Relaxed structures: P63/mmc Ru(0001) on I41md NbAs(103)

9 cells of Ru(0001) on 2 of NbAs(103), with [4-510] along [010]; the film is strained by −0.7% and −4.2% in the plane and +1.3% along its normal. The learned potential PET-MAD placed the film on the substrate, for up to three pairs of terminations. DFT then relaxed up to 6 Å on each side of the interface, with the rest of the substrate held and the rest of the film rigid, and the same atoms of each slab alone.

The interface (As20Nb20Ru54), relaxed in r2SCAN+rVV10:
94
Lattice="-6.9071 0 0 -1.7268 -7.8209 0 0 0 38.4" pbc="T T F"
As -5.181 -5.159 7.317
As -1.727 -5.159 7.317
Nb -6.907 -3.259 7.625
Nb -3.454 -3.259 7.625
Nb -5.181 -7.576 7.912
Nb -1.728 -7.576 7.912
As -5.18 -1.54 8.344
As -1.726 -1.54 8.344
Nb -6.907 -5.385 9.491
Nb -3.454 -5.385 9.491
Nb -6.908 -2.115 10.29
Nb -3.454 -2.115 10.29
As -5.183 -7.263 10.367
As -1.729 -7.263 10.367
As -5.181 -4.004 10.954
As -1.727 -4.004 10.954
Nb -6.907 -7.737 12.252
Nb -3.454 -7.737 12.252
Nb -6.907 -4.398 12.899
Nb -3.453 -4.398 12.899
As -6.907 -1.78 12.909
As -3.453 -1.78 12.909
As -5.18 -6.262 13.555
As -1.727 -6.262 13.555
Nb -5.181 -2.207 14.826
Nb -1.723 -2.217 14.826
Nb -6.911 -6.678 15.526
Nb -3.452 -6.676 15.523
As -6.898 -4.089 15.493
As -3.454 -4.085 15.486
As -6.908 -0.705 16.073
As -3.457 -0.698 16.07
Nb -1.734 -4.536 17.424
Nb -5.155 -4.578 17.451
Nb -1.743 -1.183 17.966
Nb -5.199 -1.133 17.99
As -3.388 -6.406 18.238
As -6.904 -6.35 18.204
As -6.894 -2.953 18.408
As -3.472 -2.922 18.43
Ru -6.74 -4.703 20.331
Ru -7.333 -7.342 20.414
Ru -4.825 -6.409 20.367
Ru -2.334 -5.587 20.405
Ru -1.759 -2.953 20.365
Ru -3.666 -1.217 20.397
Ru -1.183 -0.334 20.401
Ru -4.297 -3.87 20.474
Ru -6.151 -2.053 20.523
Ru -6.308 -6.141 22.5
Ru -3.807 -5.3 22.495
Ru -1.319 -4.42 22.505
Ru -5.746 -3.56 22.542
Ru -3.232 -2.668 22.52
Ru -0.766 -1.792 22.519
Ru -2.669 -0.055 22.505
Ru -1.883 -7.014 22.552
Ru -5.144 -0.923 22.569
Ru -7.321 -7.291 24.672
Ru -4.833 -6.424 24.677
Ru -2.338 -5.559 24.676
Ru -6.755 -4.695 24.664
Ru -4.256 -3.827 24.669
Ru -1.764 -2.959 24.667
Ru -6.174 -2.083 24.679
Ru -3.67 -1.216 24.674
Ru -1.188 -0.342 24.664
Ru -1.892 -7.016 26.845
Ru -6.305 -6.147 26.845
Ru -3.811 -5.278 26.845
Ru -1.317 -4.409 26.845
Ru -5.73 -3.54 26.845
Ru -3.235 -2.671 26.845
Ru -0.741 -1.802 26.845
Ru -5.154 -0.933 26.845
Ru -2.66 -0.064 26.845
Ru -7.314 -7.297 29.013
Ru -4.82 -6.428 29.013
Ru -2.326 -5.559 29.013
Ru -6.739 -4.69 29.013
Ru -4.244 -3.821 29.013
Ru -1.75 -2.952 29.013
Ru -6.163 -2.083 29.013
Ru -3.669 -1.214 29.013
Ru -1.174 -0.345 29.013
Ru -1.898 -7.021 31.1
Ru -6.311 -6.152 31.1
Ru -3.816 -5.283 31.1
Ru -1.322 -4.414 31.1
Ru -5.735 -3.545 31.1
Ru -3.241 -2.676 31.1
Ru -0.747 -1.807 31.1
Ru -5.159 -0.938 31.1
Ru -2.665 -0.069 31.1

The strained slab of P63/mmc Ru(0001) alone (Ru54), relaxed in r2SCAN+rVV10:
54
Lattice="-6.9071 0 0 -1.7268 -7.8209 0 0 0 24" pbc="T T F"
Ru -7.377 -7.486 6.668
Ru -4.882 -6.617 6.668
Ru -2.388 -5.749 6.668
Ru -6.801 -4.88 6.668
Ru -4.307 -4.011 6.668
Ru -1.813 -3.141 6.668
Ru -6.226 -2.273 6.668
Ru -3.731 -1.404 6.668
Ru -1.237 -0.535 6.668
Ru -1.952 -7.205 8.748
Ru -6.365 -6.336 8.748
Ru -3.87 -5.467 8.748
Ru -1.376 -4.598 8.748
Ru -5.789 -3.729 8.748
Ru -3.295 -2.86 8.748
Ru -0.8 -1.991 8.748
Ru -5.213 -1.122 8.748
Ru -2.719 -0.253 8.748
Ru -7.378 -7.485 10.899
Ru -4.884 -6.616 10.899
Ru -2.39 -5.747 10.899
Ru -6.803 -4.878 10.899
Ru -4.308 -4.009 10.899
Ru -1.814 -3.14 10.899
Ru -6.227 -2.271 10.899
Ru -3.733 -1.402 10.899
Ru -1.239 -0.533 10.899
Ru -1.944 -7.201 13.072
Ru -6.357 -6.332 13.072
Ru -3.863 -5.463 13.072
Ru -1.368 -4.594 13.072
Ru -5.781 -3.725 13.072
Ru -3.287 -2.856 13.072
Ru -0.793 -1.987 13.072
Ru -5.206 -1.118 13.072
Ru -2.711 -0.249 13.072
Ru -7.366 -7.483 15.24
Ru -4.871 -6.614 15.24
Ru -2.377 -5.745 15.24
Ru -6.79 -4.876 15.24
Ru -4.296 -4.007 15.24
Ru -1.802 -3.138 15.24
Ru -6.215 -2.269 15.24
Ru -3.72 -1.4 15.24
Ru -1.226 -0.531 15.24
Ru -1.949 -7.206 17.327
Ru -6.362 -6.337 17.327
Ru -3.868 -5.468 17.327
Ru -1.374 -4.599 17.327
Ru -5.787 -3.73 17.327
Ru -3.292 -2.861 17.327
Ru -0.798 -1.992 17.327
Ru -5.211 -1.123 17.327
Ru -2.717 -0.254 17.327
